Relaxed structures from a DFT study of the bcc Mo(110) / MnP-type PdSi(010) junction

They can include metastable forms and reference structures, such as a clean host or a free molecule. Learned potentials proposed many of the starting structures, and made any amorphous part.

The stack (75 Mo, 42 Pd and 42 Si atoms), relaxed in r2SCAN under constraints:
159
Lattice="8.2389 0 0 3.3121 12.6233 0 0 0 35" pbc="T T F"
Mo 0.88 1.262 6.5
Mo 3.627 1.262 6.5
Mo 6.373 1.262 6.5
Mo 2.641 3.787 6.5
Mo 5.388 3.787 6.5
Mo 8.134 3.787 6.5
Mo 1.656 6.312 6.5
Mo 4.402 6.312 6.5
Mo 7.149 6.312 6.5
Mo 3.417 8.836 6.5
Mo 6.163 8.836 6.5
Mo 8.91 8.836 6.5
Mo 5.178 11.361 6.5
Mo 7.924 11.361 6.5
Mo 10.671 11.361 6.5
Mo 0 0 8.736
Mo 2.746 0 8.736
Mo 5.493 0 8.736
Mo 1.761 2.525 8.736
Mo 4.507 2.525 8.736
Mo 7.254 2.525 8.736
Mo 3.522 5.049 8.736
Mo 6.268 5.049 8.736
Mo 9.014 5.049 8.736
Mo 2.537 7.574 8.736
Mo 5.283 7.574 8.736
Mo 8.029 7.574 8.736
Mo 4.297 10.099 8.736
Mo 7.044 10.099 8.736
Mo 9.79 10.099 8.736
Mo 0.877 1.264 10.977
Mo 3.623 1.256 10.97
Mo 6.37 1.26 10.973
Mo 2.646 3.781 10.966
Mo 5.39 3.781 10.971
Mo 8.139 3.784 10.964
Mo 4.397 6.316 10.974
Mo 7.143 6.311 10.964
Mo 9.89 6.313 10.974
Mo 3.413 8.841 10.966
Mo 6.166 8.834 10.968
Mo 8.91 8.838 10.974
Mo 5.184 11.355 10.979
Mo 7.926 11.357 10.972
Mo 10.668 11.362 10.973
Mo 0.01 0.004 13.199
Mo 5.483 0.016 13.202
Mo 1.774 2.504 13.198
Mo 4.497 2.532 13.224
Mo 7.248 2.532 13.224
Mo 6.265 5.039 13.184
Mo 3.515 5.05 13.192
Mo 9.044 5.054 13.178
Mo 2.524 7.579 13.242
Mo 5.261 7.587 13.183
Mo 8.042 7.565 13.205
Mo 4.289 10.107 13.201
Mo 7.046 10.08 13.213
Mo 9.794 10.093 13.209
Mo 6.064 12.606 13.209
Mo 2.65 3.781 15.346
Mo 7.14 6.251 15.331
Mo 6.126 8.734 15.341
Mo 0.846 1.216 15.389
Mo 6.343 1.298 15.384
Mo 8.205 3.823 15.357
Mo 4.396 6.323 15.363
Mo 7.971 11.345 15.392
Mo 10.65 11.432 15.373
Mo 3.576 1.204 15.48
Mo 5.367 3.818 15.47
Mo 9.891 6.344 15.5
Mo 8.895 8.817 15.45
Mo 3.371 8.911 15.471
Mo 5.213 11.279 15.464
Si 7.273 2.93 17.374
Si 8.154 7.157 17.44
Si 4.235 2.664 17.466
Si 3.326 7.436 17.5
Si 3.731 10.996 17.534
Si 6.964 11.943 17.535
Pd 1.72 2.507 17.651
Pd 3.299 4.989 17.714
Pd 7.086 9.455 17.72
Pd 7.569 0.616 17.821
Pd 5.757 6.662 17.782
Pd 9.46 10.836 17.778
Pd 9.83 6.709 19.226
Si 5.378 8.483 19.25
Si 1.146 0.645 19.312
Pd 3.529 0.945 19.312
Si 1.497 4.232 19.257
Si 5.054 4.814 19.297
Pd 7.463 5.061 19.341
Si 8.847 8.982 19.27
Pd 3.048 9.246 19.253
Si 9.115 12.621 19.324
Pd 5.939 2.488 19.359
Pd 5.426 10.961 19.352
Pd 7.624 0.842 21.02
Pd 1.824 2.472 21.016
Si 4.222 2.78 21.041
Si 7.736 3.332 20.983
Pd 3.245 5.078 20.969
Pd 5.688 6.699 20.96
Si 8.108 6.918 20.957
Si 3.338 7.541 20.98
Pd 7.107 9.263 20.998
Pd 9.512 10.855 20.984
Si 3.682 11.146 21.01
Si 7.175 11.759 21.01
Si 5.881 0.004 22.689
Si 1.124 0.602 22.701
Pd 3.543 0.875 22.726
Pd 5.969 2.494 22.715
Si 1.496 4.227 22.694
Si 4.98 4.835 22.682
Pd 7.396 5.083 22.707
Pd 9.82 6.698 22.702
Si 5.345 8.416 22.683
Si 8.828 9.013 22.703
Pd 3.002 9.284 22.706
Pd 5.429 10.896 22.713
Pd 7.631 0.854 24.403
Pd 1.828 2.467 24.403
Si 4.238 2.731 24.403
Si 7.721 3.328 24.403
Pd 3.243 5.062 24.403
Pd 5.679 6.675 24.403
Si 8.089 6.939 24.403
Si 3.332 7.536 24.403
Pd 7.093 9.269 24.403
Pd 9.529 10.883 24.403
Si 3.7 11.146 24.403
Si 7.183 11.743 24.403
Si 5.878 0.007 26.114
Si 1.122 0.604 26.114
Pd 3.532 0.867 26.114
Pd 5.968 2.481 26.114
Si 1.49 4.214 26.114
Si 4.972 4.811 26.114
Pd 7.382 5.075 26.114
Pd 9.818 6.689 26.114
Si 5.34 8.422 26.114
Si 8.823 9.019 26.114
Pd 2.994 9.283 26.114
Pd 5.43 10.896 26.114
Pd 7.631 0.854 27.825
Pd 1.828 2.467 27.825
Si 4.238 2.731 27.825
Si 7.721 3.328 27.825
Pd 3.243 5.062 27.825
Pd 5.679 6.675 27.825
Si 8.089 6.939 27.825
Si 3.332 7.536 27.825
Pd 7.093 9.269 27.825
Pd 9.529 10.883 27.825
Si 3.7 11.146 27.825
Si 7.183 11.743 27.825

One of the parted halves (75 Mo atoms), relaxed in r2SCAN with the first 30 atoms held:
75
Lattice="8.2389 0 0 3.3121 12.6233 0 0 0 35" pbc="T T F"
Mo 0.88 1.262 6.5
Mo 3.627 1.262 6.5
Mo 6.373 1.262 6.5
Mo 2.641 3.787 6.5
Mo 5.388 3.787 6.5
Mo 8.134 3.787 6.5
Mo 1.656 6.312 6.5
Mo 4.402 6.312 6.5
Mo 7.149 6.312 6.5
Mo 3.417 8.836 6.5
Mo 6.163 8.836 6.5
Mo 8.91 8.836 6.5
Mo 5.178 11.361 6.5
Mo 7.924 11.361 6.5
Mo 10.671 11.361 6.5
Mo 0 0 8.736
Mo 2.746 0 8.736
Mo 5.493 0 8.736
Mo 1.761 2.525 8.736
Mo 4.507 2.525 8.736
Mo 7.254 2.525 8.736
Mo 3.522 5.049 8.736
Mo 6.268 5.049 8.736
Mo 9.014 5.049 8.736
Mo 2.537 7.574 8.736
Mo 5.283 7.574 8.736
Mo 8.029 7.574 8.736
Mo 4.297 10.099 8.736
Mo 7.044 10.099 8.736
Mo 9.79 10.099 8.736
Mo 0.881 1.262 10.972
Mo 3.627 1.262 10.971
Mo 6.373 1.262 10.971
Mo 2.641 3.787 10.971
Mo 5.388 3.787 10.971
Mo 8.134 3.787 10.971
Mo 1.656 6.312 10.971
Mo 4.402 6.311 10.971
Mo 7.149 6.312 10.971
Mo 3.417 8.836 10.971
Mo 6.163 8.836 10.971
Mo 8.91 8.836 10.971
Mo 5.178 11.361 10.971
Mo 7.924 11.361 10.972
Mo 10.671 11.361 10.971
Mo 0 0 13.217
Mo 2.746 0 13.217
Mo 5.493 0 13.217
Mo 1.761 2.525 13.217
Mo 4.508 2.524 13.217
Mo 7.254 2.524 13.217
Mo 3.522 5.049 13.217
Mo 6.268 5.049 13.217
Mo 9.015 5.049 13.217
Mo 2.537 7.573 13.217
Mo 5.283 7.574 13.217
Mo 8.029 7.574 13.217
Mo 4.298 10.099 13.217
Mo 7.044 10.099 13.217
Mo 9.79 10.099 13.217
Mo 0.881 1.262 15.348
Mo 3.627 1.262 15.348
Mo 6.373 1.262 15.348
Mo 2.642 3.787 15.348
Mo 5.388 3.787 15.348
Mo 8.135 3.786 15.349
Mo 1.657 6.312 15.348
Mo 4.403 6.311 15.349
Mo 7.149 6.312 15.348
Mo 3.417 8.836 15.349
Mo 6.162 8.836 15.348
Mo 8.91 8.836 15.348
Mo 5.178 11.361 15.348
Mo 7.924 11.36 15.349
Mo 10.671 11.361 15.348

One of the parted halves (42 Pd and 42 Si atoms), relaxed in r2SCAN with the first 36 atoms held:
84
Lattice="8.2389 0 0 3.3121 12.6233 0 0 0 35" pbc="T T F"
Pd 7.482 1.302 25.037
Pd 1.679 2.916 25.037
Si 4.089 3.179 25.037
Si 7.572 3.777 25.037
Pd 3.093 5.51 25.037
Pd 5.529 7.124 25.037
Si 7.939 7.387 25.037
Si 3.183 7.984 25.037
Pd 6.944 9.718 25.037
Pd 9.38 11.332 25.037
Si 3.551 11.595 25.037
Si 7.033 12.192 25.037
Si 5.729 0.455 26.748
Si 0.973 1.052 26.748
Pd 3.383 1.316 26.748
Pd 5.819 2.929 26.748
Si 1.34 4.663 26.748
Si 4.823 5.26 26.748
Pd 7.233 5.523 26.748
Pd 9.669 7.137 26.748
Si 5.191 8.871 26.748
Si 8.673 9.468 26.748
Pd 2.844 9.731 26.748
Pd 5.28 11.345 26.748
Pd 7.482 1.302 28.459
Pd 1.679 2.916 28.459
Si 4.089 3.179 28.459
Si 7.572 3.777 28.459
Pd 3.093 5.51 28.459
Pd 5.529 7.124 28.459
Si 7.939 7.387 28.459
Si 3.183 7.984 28.459
Pd 6.944 9.718 28.459
Pd 9.38 11.332 28.459
Si 3.551 11.595 28.459
Si 7.033 12.192 28.459
Si 4.008 3.265 18.347
Si 7.859 7.474 18.346
Si 3.471 11.679 18.347
Pd 7.446 1.284 18.398
Pd 1.667 2.877 18.426
Si 7.644 3.685 18.365
Pd 3.057 5.493 18.398
Pd 5.518 7.086 18.427
Si 3.256 7.894 18.365
Pd 6.908 9.702 18.396
Pd 9.368 11.293 18.425
Si 7.106 12.103 18.361
Si 5.732 0.486 19.886
Si 1.001 1.053 19.88
Si 1.344 4.695 19.885
Si 4.852 5.262 19.88
Si 5.195 8.904 19.885
Si 8.701 9.47 19.881
Pd 3.402 1.302 19.964
Pd 5.805 2.94 19.963
Pd 7.252 5.511 19.962
Pd 9.656 7.149 19.963
Pd 2.863 9.719 19.965
Pd 5.269 11.356 19.963
Pd 7.491 1.3 21.646
Pd 1.674 2.924 21.641
Si 4.08 3.196 21.644
Si 7.586 3.771 21.64
Pd 3.103 5.507 21.645
Pd 5.524 7.131 21.64
Si 7.93 7.404 21.644
Si 3.198 7.978 21.641
Pd 6.952 9.714 21.648
Pd 9.375 11.338 21.642
Si 3.542 11.612 21.643
Si 7.049 12.186 21.641
Si 5.732 0.459 23.334
Si 0.982 1.058 23.336
Pd 3.401 1.326 23.336
Pd 5.824 2.945 23.337
Si 1.344 4.667 23.334
Si 4.832 5.265 23.336
Pd 7.251 5.534 23.335
Pd 9.674 7.152 23.337
Si 5.194 8.875 23.334
Si 8.683 9.472 23.337
Pd 2.863 9.742 23.336
Pd 5.285 11.361 23.337
